Relaxed structures from a DFT study of interstitial H near the interface of amorphous Al2O3 on amorphous InGa3Zn2O8

They can include metastable forms and reference structures, such as a clean host or a free molecule. Learned potentials proposed many of the starting structures, and made any amorphous part.

A periodic cell (Al52Ga30HIn10O158Zn20, charge +1), relaxed in r2SCAN:
271
Lattice="11 0 0 0 11 0 0 0 25.3497" pbc="T T T"
Ga 8.322 3.914 0.156
O 7.786 9.338 0.238
In 2.559 3.895 0.339
O 0.255 9.863 0.274
Zn 7.056 0.152 0.504
Zn 3.577 0.68 0.681
O 5.593 7.152 0.746
Ga 9.527 9.11 0.949
Ga 5.533 5.226 0.985
Ga 3.38 7.305 1.021
O 5.754 3.181 1.189
O 8.874 5.338 1.246
O 3.664 5.435 1.165
O 1.465 7.688 1.214
In 10.907 6.17 1.275
H 8.871 1.88 1.483
O 9.135 2.81 1.533
O 2.885 2.309 1.685
Zn 0.262 2.787 1.749
O 3.263 10.116 1.736
O 0.306 0.908 1.755
Zn 1.415 9.682 1.9
O 8.957 10.564 2.144
O 6.176 0.356 2.213
O 9.819 7.778 2.338
O 0.545 4.482 2.47
Ga 6.033 2.122 2.631
O 5.992 5.513 2.819
Zn 8.236 6.387 2.82
O 3.892 7.812 2.772
O 7.229 8.01 3.093
Ga 10.262 0.317 3.228
Zn 8.898 3.683 3.316
Ga 5.589 7.309 3.321
Ga 2.837 2.037 3.493
Ga 3.841 9.88 3.453
In 7.282 10.03 3.458
O 0.378 9.803 3.618
O 7.407 2.471 3.783
O 4.659 2.562 3.876
O 0.941 6.731 3.923
Zn 4.764 4.609 3.95
Ga 10.677 8.054 3.975
O 2.863 0.363 4.141
Ga 1.235 4.836 4.144
O 10.031 1.91 4.24
O 8.747 5.255 4.334
Zn 2.786 7.15 4.354
O 5.416 9.747 4.384
O 1.755 2.97 4.599
O 3.09 5.224 4.707
O 8.709 10.727 4.884
O 2.953 8.935 5.037
Zn 1.605 10.355 5.145
Ga 8.294 1.564 5.165
O 5.13 7.219 5.154
Ga 5.416 2.456 5.615
O 5.909 4.24 5.633
O 9.998 8.006 5.65
Zn 10.705 2.889 5.903
O 0.507 4.696 5.887
O 6.618 1.136 5.997
Ga 4.617 8.86 5.978
In 7.811 4.996 6.232
Zn 4.796 5.872 6.422
O 8.741 2.863 6.48
In 2.414 3.883 6.591
Zn 10.738 6.348 6.625
In 9.142 9.615 6.689
O 0.532 10.304 6.687
O 4 2.438 6.776
O 4.528 10.467 6.98
O 7.097 9.199 7.174
Ga 6.307 10.84 7.338
O 0.952 2.441 7.462
O 9.191 5.736 7.51
O 1.349 7.069 7.468
O 6.317 6.032 7.64
Zn 1.505 0.568 7.803
O 3.649 5.106 7.765
O 4.224 8.069 7.789
Ga 0.852 8.754 7.775
O 8.878 0.281 8.065
Ga 4.45 1.94 8.489
In 8.059 2.234 8.486
O 10.117 8.88 8.492
O 6.146 1.195 8.646
Zn 2.903 6.731 8.714
Ga 3.87 9.815 8.677
In 6.199 7.848 8.768
O 3.17 0.751 8.933
O 2.026 9.587 8.868
Ga 5.461 4.854 8.952
O 7.135 4.015 9.07
Ga 0.379 2.745 9.239
Zn 8.782 5.145 9.282
O 9.656 3.233 9.53
O 5.508 9.729 9.612
O 0.262 0.881 9.726
O 4.526 3.318 9.687
O 1.64 3.972 9.8
Ga 9.607 10.927 9.773
Ga 9.515 7.923 9.939
O 4.869 6.326 9.96
O 7.793 7.326 9.976
Zn 1.922 0.072 10.399
O 10.082 6.246 10.377
O 8.217 1.002 10.545
Zn 6.319 0.245 10.554
O 2.118 6.967 10.606
Ga 3.094 3.368 10.833
O 9.812 9.489 11.001
In 0.782 5.429 11.162
O 3.017 9.816 11.309
O 2.459 1.782 11.536
In 9.145 2.583 11.663
Zn 7.867 6.318 11.745
Ga 4.459 6.384 11.766
Ga 2.214 8.312 11.903
O 5.329 1.04 12.031
O 0.005 3.536 11.972
O 3.526 4.705 12.043
O 8.237 4.466 12.139
O 6.103 6.905 12.411
Zn 3.7 0.172 12.525
O 10.305 1.092 12.83
Ga 1.087 1.571 12.815
Ga 9.872 9.118 12.856
O 3.513 7.487 12.972
O 8.524 7.845 12.964
O 0.653 8.344 13.002
O 0.637 5.656 13.28
Ga 6.188 1.88 13.387
O 1.986 0.077 13.493
Ga 6.762 8.25 13.536
O 8.034 2.123 13.61
O 5.995 3.693 13.642
Al 0.076 4.064 13.693
Al 7.834 4.097 13.824
Zn 4.116 4.151 13.766
O 6.582 10.047 13.755
O 1.306 2.862 14.073
Al 0.724 7.068 14.279
O 9.734 10.033 14.444
Ga 9.46 0.948 14.589
O 9.562 4.03 14.592
O 7.52 5.613 14.785
Al 3.767 7.511 14.813
O 4.23 5.717 15.013
O 5.527 1.371 15.095
O 5.791 7.626 15.083
O 3.397 9.314 15.08
Al 2.033 10.485 15.131
O 2.118 6.804 15.266
O 10.361 7.29 15.337
Al 6.497 10.856 15.293
O 3.321 3.44 15.499
Al 5.902 5.8 15.617
Al 8.798 6.503 15.728
Al 1.49 2.521 15.844
O 8.086 0.382 15.901
O 10.571 1.905 15.896
Al 2.584 5.142 15.884
O 2.334 0.965 16.033
Al 9.985 9.004 15.957
O 0.72 9.664 16.036
O 0.889 4.29 16.115
O 8.296 8.226 16.08
Al 4.826 2.705 16.155
Al 9.882 3.577 16.39
O 5.865 4.131 16.463
O 5.778 9.824 16.502
Al 6.623 8.229 16.726
Al 4.112 9.382 16.718
O 8.164 2.876 16.945
O 9.048 5.189 16.928
O 4.124 7.672 17.014
O 6.742 6.385 17.171
Al 7.382 4.423 17.353
Al 8.054 1.216 17.469
O 2.722 5.324 17.628
O 4.401 1.955 17.655
O 2.969 10.212 17.652
O 1.635 2.534 17.806
Al 1.217 9.631 17.767
Al 2.776 1.037 17.915
O 10.267 9.115 18.088
O 10.391 3.465 18.214
Al 1.261 4.354 18.223
Al 2.968 6.998 18.158
O 1.497 7.969 18.238
O 6.625 0.624 18.328
O 9.442 0.81 18.49
Al 0.011 1.804 18.548
O 6.931 8.559 18.452
O 0.975 0.201 18.6
O 0.206 5.747 18.561
Al 9.56 5.066 18.943
Al 7.338 6.855 18.919
Al 10.844 7.442 18.941
O 7.592 4.791 19.077
O 9.082 6.876 19.089
Al 5.232 1.564 19.204
Al 9.534 10.233 19.338
Al 6.47 10.081 19.372
O 3.509 0.941 19.666
O 4.829 9.361 19.681
O 3.555 6.822 19.797
O 1.94 4.259 20.035
O 6.055 2.929 20.116
O 6.064 6.469 20.103
O 8.041 10.049 20.236
O 0.534 1.881 20.273
Al 1.043 0.138 20.485
Al 6.243 4.718 20.494
O 5.838 0.481 20.636
O 2.179 9.742 20.597
O 9.88 4.699 20.669
O 0.277 7.494 20.669
Al 4.99 7.838 20.666
Al 3.845 10.472 20.663
Al 3.012 5.485 20.79
O 10.507 10.296 20.779
Al 1.373 3.052 21.213
O 4.451 4.599 21.369
Al 6.673 1.852 21.454
Al 0.131 5.83 21.522
Al 1.809 8.138 21.533
O 6.307 8.585 21.696
O 1.887 6.235 21.928
O 3.658 8.207 21.907
Al 7.693 9.551 21.9
O 8.34 2.331 21.996
O 7.268 4.865 22.019
Al 8.969 4.22 22.137
O 2.748 2.433 22.225
O 1.067 0.367 22.293
O 0.496 3.969 22.41
O 3.983 10.937 22.472
Al 4.207 3.358 22.605
Al 10.696 10.141 22.593
O 9.172 9.031 22.737
O 5.706 2.436 22.833
O 9.86 6.022 22.762
O 7.201 0.056 22.91
Al 2.54 0.816 23.032
O 0.877 8.789 23.05
Al 6.621 5.752 23.414
Al 8.512 1.327 23.48
O 5.052 6.38 23.458
Al 4.243 7.891 23.505
Al 5.446 10.755 23.465
Al 9.307 7.448 23.554
O 10.015 0.455 23.893
O 9.324 3.775 23.943
Al 0.088 3.939 24.084
O 7.639 7.066 24.052
O 5.403 9.129 24.187
O 4.099 3.434 24.378
O 2.161 0.54 24.7
Al 5.767 2.616 24.736
O 2.916 7.975 24.662
O 6.649 4.551 24.795
Al 1.086 8.35 24.796
O 5.239 0.812 24.914
O 7.587 1.939 24.9
O 10.286 7.669 25.022
O 0.572 2.56 25.085
O 0.938 5.129 25.062
Al 6.607 8.137 25.054
Al 0.427 0.706 25.212

A periodic cell (Al52Ga30HIn10O158Zn20, net moment 1 μB), relaxed in r2SCAN:
271
Lattice="11 0 0 0 11 0 0 0 25.3497" pbc="T T T"
Ga 8.419 4.378 0.174
O 7.829 9.273 0.203
O 0.3 9.913 0.286
H 8.251 2.13 0.398
In 2.461 3.872 0.441
Zn 7.102 0.018 0.635
Zn 3.602 0.656 0.684
O 5.57 7.126 0.698
Ga 9.565 9.12 0.947
Ga 5.479 5.196 0.996
Ga 3.439 7.333 0.999
O 5.735 3.147 1.178
O 3.628 5.444 1.15
O 8.97 5.738 1.201
O 1.533 7.76 1.202
O 8.875 3.025 1.375
In 0.052 6.254 1.353
Zn 10.843 2.875 1.647
O 0.243 1.009 1.722
O 2.966 2.261 1.672
O 3.292 10.078 1.709
Zn 1.434 9.719 1.92
O 8.902 10.553 2.123
O 6.093 0.287 2.242
O 0.723 4.43 2.328
O 9.886 7.884 2.373
Ga 5.95 2.066 2.62
O 5.965 5.476 2.808
O 3.932 7.801 2.769
Zn 8.366 6.511 2.911
O 7.211 8.021 3.083
Ga 10.21 0.373 3.162
Zn 8.662 3.648 3.226
Ga 5.606 7.258 3.356
Ga 3.863 9.849 3.436
Ga 2.783 2.009 3.465
In 7.268 10.026 3.53
O 0.385 9.891 3.61
O 7.286 2.413 3.818
O 0.921 6.707 3.784
O 4.604 2.546 3.875
Zn 4.742 4.575 3.953
Ga 10.75 8.126 3.997
O 2.884 0.334 4.112
Ga 1.226 4.786 4.081
O 9.943 1.961 4.165
O 8.708 5.207 4.289
Zn 2.772 7.115 4.304
O 5.402 9.718 4.428
O 1.703 2.925 4.588
O 3.053 5.199 4.67
O 8.722 10.729 4.898
O 2.922 8.893 5.015
Zn 1.625 10.376 5.149
Ga 8.271 1.558 5.172
O 5.121 7.18 5.166
Ga 5.399 2.427 5.599
O 5.888 4.219 5.63
O 10.045 8.016 5.653
Zn 10.68 2.902 5.838
O 0.483 4.712 5.816
O 6.6 1.107 6.012
Ga 4.575 8.822 5.985
In 7.806 4.973 6.217
Zn 4.802 5.833 6.438
O 8.72 2.863 6.475
In 2.391 3.884 6.569
Zn 10.74 6.338 6.627
In 9.148 9.614 6.706
O 0.578 10.301 6.71
O 3.972 2.415 6.759
O 4.502 10.436 6.99
O 7.103 9.181 7.188
Ga 6.285 10.812 7.344
O 0.914 2.467 7.437
O 9.184 5.731 7.496
O 1.345 7.053 7.476
O 6.326 5.997 7.65
Zn 1.513 0.615 7.767
O 3.634 5.085 7.765
O 4.224 8.036 7.784
Ga 0.868 8.748 7.792
O 8.882 0.281 8.074
Ga 4.428 1.92 8.472
In 8.041 2.225 8.486
O 10.127 8.874 8.498
O 6.123 1.171 8.653
Zn 2.9 6.711 8.712
Ga 3.861 9.781 8.688
In 6.206 7.827 8.763
O 3.138 0.73 8.918
O 2.04 9.499 8.944
Ga 5.469 4.829 8.968
O 7.139 4 9.133
Ga 0.367 2.744 9.224
Zn 8.785 5.14 9.271
O 9.647 3.23 9.536
O 5.495 9.701 9.624
O 0.258 0.882 9.733
O 4.519 3.292 9.682
O 1.636 3.962 9.803
Ga 9.604 10.925 9.782
Ga 9.522 7.916 9.942
O 4.878 6.31 9.961
O 7.8 7.315 9.985
Zn 1.901 0.036 10.383
O 10.095 6.239 10.373
Zn 6.307 0.234 10.551
O 8.206 0.992 10.56
O 2.166 6.942 10.64
Ga 3.092 3.357 10.828
O 9.815 9.481 11.014
In 0.792 5.422 11.159
O 3.015 9.829 11.344
O 2.464 1.775 11.544
In 9.136 2.584 11.65
Zn 7.853 6.308 11.738
Ga 4.436 6.386 11.755
Ga 2.218 8.316 11.91
O 5.333 1.042 12.043
O 0.007 3.522 11.977
O 3.528 4.693 12.046
O 8.248 4.468 12.163
O 6.09 6.899 12.415
Zn 3.682 0.209 12.521
O 10.297 1.098 12.843
Ga 1.077 1.584 12.805
Ga 9.87 9.107 12.86
O 3.513 7.486 12.988
O 8.524 7.828 12.984
O 0.658 8.342 13.014
O 0.64 5.651 13.287
Ga 6.193 1.879 13.393
O 1.972 0.095 13.507
Ga 6.758 8.244 13.527
O 8.037 2.127 13.635
O 5.999 3.691 13.667
Al 0.072 4.06 13.684
Zn 4.121 4.149 13.763
Al 7.841 4.089 13.839
O 6.596 10.041 13.765
O 1.301 2.865 14.085
Al 0.734 7.062 14.281
O 9.738 10.028 14.449
Ga 9.467 0.948 14.591
O 9.573 4.034 14.609
O 7.527 5.603 14.803
Al 3.772 7.511 14.815
O 4.234 5.714 15.021
O 5.537 1.369 15.109
O 5.798 7.623 15.088
O 3.399 9.315 15.088
Al 2.037 10.491 15.131
O 2.124 6.801 15.277
O 10.375 7.288 15.346
Al 6.508 10.855 15.296
O 3.327 3.436 15.506
Al 5.906 5.798 15.62
Al 8.81 6.502 15.725
Al 1.5 2.52 15.849
O 8.096 0.378 15.912
O 10.581 1.904 15.915
Al 2.596 5.14 15.888
O 2.348 0.964 16.045
Al 9.994 9.004 15.955
O 0.728 9.669 16.042
O 0.903 4.289 16.143
O 8.308 8.221 16.092
Al 4.834 2.703 16.162
Al 9.894 3.578 16.396
O 5.867 4.132 16.477
O 5.788 9.825 16.507
Al 6.63 8.227 16.725
Al 4.121 9.386 16.719
O 8.171 2.88 16.949
O 9.059 5.194 16.936
O 4.138 7.677 17.02
O 6.745 6.384 17.177
Al 7.39 4.428 17.351
Al 8.063 1.22 17.472
O 2.738 5.325 17.633
O 4.414 1.96 17.67
O 2.985 10.213 17.663
O 1.648 2.534 17.813
Al 1.232 9.633 17.768
Al 2.789 1.039 17.92
O 10.281 9.118 18.094
O 10.399 3.469 18.219
Al 1.269 4.357 18.214
Al 2.979 6.999 18.155
O 1.508 7.969 18.23
O 6.636 0.63 18.337
O 9.452 0.816 18.493
Al 0.022 1.809 18.542
O 6.939 8.56 18.453
O 0.987 0.205 18.595
O 0.216 5.751 18.564
Al 9.567 5.071 18.938
Al 7.348 6.857 18.915
Al 10.853 7.448 18.935
O 7.6 4.789 19.076
O 9.091 6.881 19.085
Al 5.244 1.566 19.22
Al 9.554 10.241 19.338
Al 6.486 10.085 19.371
O 3.518 0.939 19.679
O 4.847 9.37 19.683
O 3.568 6.826 19.794
O 1.947 4.263 20.034
O 6.07 2.928 20.138
O 6.072 6.465 20.095
O 8.06 10.052 20.23
O 0.546 1.889 20.266
Al 1.071 0.148 20.473
Al 6.255 4.717 20.489
O 2.193 9.739 20.577
O 5.855 0.491 20.651
O 9.877 4.717 20.666
O 0.291 7.508 20.659
Al 5.006 7.838 20.656
Al 3.858 10.466 20.675
Al 3.025 5.485 20.782
O 10.53 10.313 20.774
Al 1.38 3.058 21.214
O 4.461 4.599 21.366
Al 6.675 1.862 21.488
Al 0.142 5.845 21.507
Al 1.828 8.145 21.522
O 6.333 8.568 21.679
O 1.902 6.242 21.914
O 3.679 8.229 21.891
Al 7.714 9.535 21.887
O 8.353 2.324 22.039
O 7.281 4.859 22.009
Al 8.987 4.236 22.144
O 2.766 2.459 22.224
O 1.115 0.377 22.269
O 0.473 3.973 22.394
O 4.008 10.947 22.483
Al 4.206 3.398 22.642
Al 10.739 10.149 22.582
O 9.196 9.038 22.721
O 9.891 6.056 22.753
O 7.214 0.046 22.893
O 5.728 2.475 22.882
Al 2.567 0.844 23.033
O 0.916 8.81 23.034
Al 8.555 1.235 23.449
Al 6.624 5.747 23.393
O 5.061 6.377 23.401
Al 4.265 7.893 23.485
Al 5.467 10.748 23.486
Al 9.343 7.471 23.568
O 10.072 0.434 23.855
O 9.299 3.869 23.962
O 7.667 7.037 24.034
Al 0.084 4.004 24.073
O 5.44 9.114 24.174
O 4.061 3.46 24.412
O 2.946 7.994 24.634
O 2.177 0.589 24.697
Al 5.691 2.621 24.775
O 6.666 4.575 24.815
Al 1.125 8.398 24.79
O 5.263 0.813 24.914
O 7.694 1.706 24.976
O 0.933 5.189 25.039
O 10.343 7.733 25.009
Al 6.63 8.099 25.045
O 0.543 2.605 25.054
Al 0.45 0.752 25.226

A periodic cell (Al52Ga30HIn10O158Zn20, net moment 1 μB), relaxed in r2SCAN:
271
Lattice="11 0 0 0 11 0 0 0 25.3497" pbc="T T T"
Ga 8.327 3.926 0.147
O 7.797 9.342 0.211
O 0.264 9.865 0.259
In 2.553 3.894 0.352
Zn 7.084 0.159 0.512
Zn 3.586 0.672 0.683
O 5.579 7.146 0.697
Ga 9.534 9.115 0.939
Ga 5.532 5.224 0.982
Ga 3.397 7.312 1.012
O 5.763 3.184 1.182
O 3.666 5.438 1.154
O 8.889 5.361 1.207
O 1.479 7.693 1.199
In 10.927 6.174 1.271
H 8.867 1.895 1.482
O 9.133 2.825 1.526
O 2.904 2.297 1.675
O 3.27 10.094 1.715
O 0.306 0.903 1.75
Zn 0.251 2.78 1.756
Zn 1.416 9.684 1.899
O 8.954 10.578 2.116
O 6.167 0.352 2.201
O 9.825 7.786 2.321
O 0.608 4.48 2.427
Ga 6.026 2.118 2.626
O 5.997 5.52 2.807
Zn 8.24 6.386 2.794
O 3.907 7.804 2.768
O 7.229 8.016 3.042
Ga 10.252 0.314 3.232
Zn 8.905 3.664 3.339
Ga 5.601 7.311 3.343
Ga 3.847 9.867 3.438
Ga 2.84 2.032 3.486
In 7.286 10.033 3.452
O 0.379 9.801 3.61
O 7.404 2.463 3.774
O 4.659 2.561 3.87
Zn 4.772 4.61 3.947
O 0.94 6.726 3.884
Ga 10.675 8.05 3.968
O 2.867 0.351 4.119
Ga 1.246 4.83 4.127
O 10.027 1.933 4.219
O 8.751 5.265 4.31
Zn 2.779 7.148 4.34
O 5.422 9.729 4.37
O 1.758 2.969 4.587
O 3.094 5.232 4.697
O 8.736 10.732 4.857
O 2.963 8.925 5.029
Zn 1.613 10.348 5.138
Ga 8.292 1.564 5.165
O 5.161 7.212 5.165
Ga 5.416 2.453 5.615
O 5.911 4.238 5.623
O 10.002 7.999 5.645
Zn 10.701 2.896 5.9
O 0.504 4.703 5.863
O 6.617 1.121 5.98
Ga 4.629 8.854 5.976
In 7.819 5.008 6.216
Zn 4.806 5.86 6.428
O 8.732 2.874 6.472
In 2.412 3.89 6.59
Zn 10.743 6.347 6.623
In 9.146 9.613 6.681
O 0.552 10.297 6.692
O 3.993 2.431 6.768
O 4.535 10.462 6.975
O 7.097 9.187 7.16
Ga 6.319 10.836 7.337
O 0.945 2.451 7.453
O 9.194 5.739 7.511
O 1.346 7.062 7.482
O 6.329 6.016 7.646
Zn 1.516 0.586 7.775
O 3.656 5.103 7.771
O 4.233 8.059 7.779
Ga 0.859 8.753 7.788
O 8.86 0.281 8.052
Ga 4.443 1.932 8.481
In 8.053 2.243 8.483
O 10.119 8.896 8.503
O 6.141 1.193 8.642
Zn 2.911 6.73 8.714
Ga 3.876 9.804 8.668
In 6.209 7.842 8.761
O 3.161 0.739 8.922
O 2.042 9.545 8.9
Ga 5.466 4.846 8.962
O 7.138 4.013 9.127
Ga 0.377 2.738 9.234
Zn 8.784 5.144 9.279
O 9.656 3.232 9.533
O 5.507 9.719 9.613
O 0.258 0.873 9.721
O 4.524 3.305 9.689
O 1.641 3.964 9.803
Ga 9.603 10.913 9.758
Ga 9.52 7.92 9.942
O 4.872 6.325 9.961
O 7.795 7.328 9.988
Zn 1.909 0.046 10.382
O 10.086 6.244 10.384
Zn 6.321 0.241 10.547
O 8.216 0.991 10.546
O 2.143 6.955 10.628
Ga 3.094 3.36 10.832
O 9.815 9.483 11.013
In 0.788 5.423 11.156
O 3.012 9.821 11.331
O 2.461 1.774 11.542
In 9.138 2.577 11.651
Zn 7.861 6.307 11.739
Ga 4.445 6.386 11.76
Ga 2.214 8.313 11.912
O 5.334 1.038 12.036
O 0.007 3.52 11.971
O 3.526 4.698 12.046
O 8.247 4.463 12.158
O 6.095 6.891 12.419
Zn 3.688 0.194 12.516
O 10.299 1.093 12.843
Ga 1.08 1.573 12.809
Ga 9.868 9.107 12.858
O 3.514 7.485 12.985
O 8.524 7.828 12.983
O 0.655 8.34 13.016
O 0.632 5.648 13.283
Ga 6.19 1.873 13.39
O 1.978 0.084 13.504
Ga 6.758 8.239 13.533
O 8.034 2.12 13.628
O 5.997 3.686 13.661
Al 0.068 4.055 13.681
Zn 4.119 4.148 13.763
Al 7.837 4.085 13.835
O 6.586 10.035 13.764
O 1.296 2.86 14.082
Al 0.726 7.058 14.281
O 9.733 10.024 14.45
Ga 9.461 0.942 14.591
O 9.568 4.028 14.605
O 7.522 5.599 14.799
Al 3.768 7.505 14.816
O 4.231 5.71 15.021
O 5.53 1.363 15.103
O 5.794 7.618 15.09
O 3.394 9.308 15.09
Al 2.032 10.482 15.132
O 2.119 6.794 15.272
O 10.367 7.281 15.346
Al 6.499 10.848 15.296
O 3.321 3.432 15.501
Al 5.903 5.793 15.621
Al 8.803 6.495 15.728
Al 1.49 2.514 15.847
O 8.088 0.373 15.908
O 10.573 1.899 15.911
Al 2.59 5.134 15.887
O 2.335 0.959 16.041
Al 9.987 8.997 15.956
O 0.72 9.66 16.042
O 0.897 4.283 16.14
O 8.301 8.215 16.091
Al 4.828 2.698 16.156
Al 9.885 3.572 16.395
O 5.862 4.125 16.474
O 5.78 9.817 16.507
Al 6.625 8.221 16.729
Al 4.113 9.377 16.724
O 8.164 2.873 16.948
O 9.051 5.186 16.936
O 4.127 7.668 17.02
O 6.74 6.377 17.178
Al 7.383 4.42 17.355
Al 8.055 1.212 17.471
O 2.73 5.319 17.631
O 4.402 1.949 17.657
O 2.97 10.207 17.658
O 1.638 2.527 17.813
Al 1.219 9.626 17.77
Al 2.777 1.032 17.916
O 10.271 9.109 18.095
O 10.391 3.46 18.218
Al 1.261 4.351 18.214
Al 2.97 6.992 18.159
O 1.499 7.963 18.238
O 6.626 0.617 18.329
O 9.444 0.808 18.491
Al 0.013 1.801 18.545
O 6.934 8.551 18.456
O 0.973 0.196 18.6
O 0.207 5.744 18.558
Al 9.562 5.061 18.943
Al 7.34 6.848 18.922
Al 10.845 7.438 18.943
O 7.595 4.783 19.079
O 9.083 6.87 19.094
Al 5.233 1.555 19.204
Al 9.54 10.234 19.337
Al 6.471 10.072 19.376
O 3.508 0.934 19.668
O 4.826 9.355 19.671
O 3.556 6.819 19.798
O 1.938 4.259 20.032
O 6.061 2.917 20.113
O 6.061 6.458 20.098
O 8.048 10.055 20.231
O 0.535 1.879 20.271
Al 1.047 0.137 20.483
Al 6.242 4.707 20.491
O 5.837 0.471 20.633
O 2.177 9.737 20.588
O 9.885 4.694 20.667
O 0.28 7.487 20.668
Al 4.993 7.833 20.66
Al 3.845 10.46 20.664
Al 3.015 5.479 20.787
O 10.511 10.296 20.779
Al 1.376 3.05 21.209
O 4.451 4.583 21.354
Al 6.676 1.838 21.455
Al 0.138 5.822 21.524
Al 1.812 8.137 21.53
O 6.32 8.585 21.666
O 1.895 6.235 21.926
O 3.663 8.221 21.896
Al 7.7 9.553 21.894
O 8.343 2.329 21.985
O 7.271 4.86 22.011
Al 8.969 4.215 22.131
O 2.751 2.433 22.219
O 1.076 0.367 22.288
O 0.503 3.972 22.405
O 3.986 10.939 22.468
Al 4.208 3.358 22.606
Al 10.701 10.143 22.594
O 9.177 9.03 22.73
O 5.707 2.433 22.827
O 9.86 6.02 22.755
O 7.204 0.064 22.893
Al 2.545 0.819 23.031
O 0.884 8.791 23.041
Al 6.623 5.751 23.403
O 5.053 6.376 23.397
Al 8.52 1.335 23.475
Al 4.25 7.889 23.492
Al 5.45 10.762 23.464
Al 9.311 7.447 23.55
O 10.02 0.455 23.881
O 9.327 3.764 23.929
O 7.639 7.068 24.036
Al 0.093 3.937 24.08
O 5.414 9.128 24.162
O 4.098 3.436 24.376
O 2.925 7.974 24.645
O 2.167 0.544 24.697
Al 5.768 2.617 24.735
O 6.651 4.552 24.781
Al 1.096 8.352 24.789
O 5.244 0.813 24.907
O 7.59 1.939 24.892
O 0.944 5.134 25.04
O 10.297 7.673 25.008
Al 6.615 8.143 25.043
O 0.569 2.558 25.08
Al 0.434 0.707 25.213
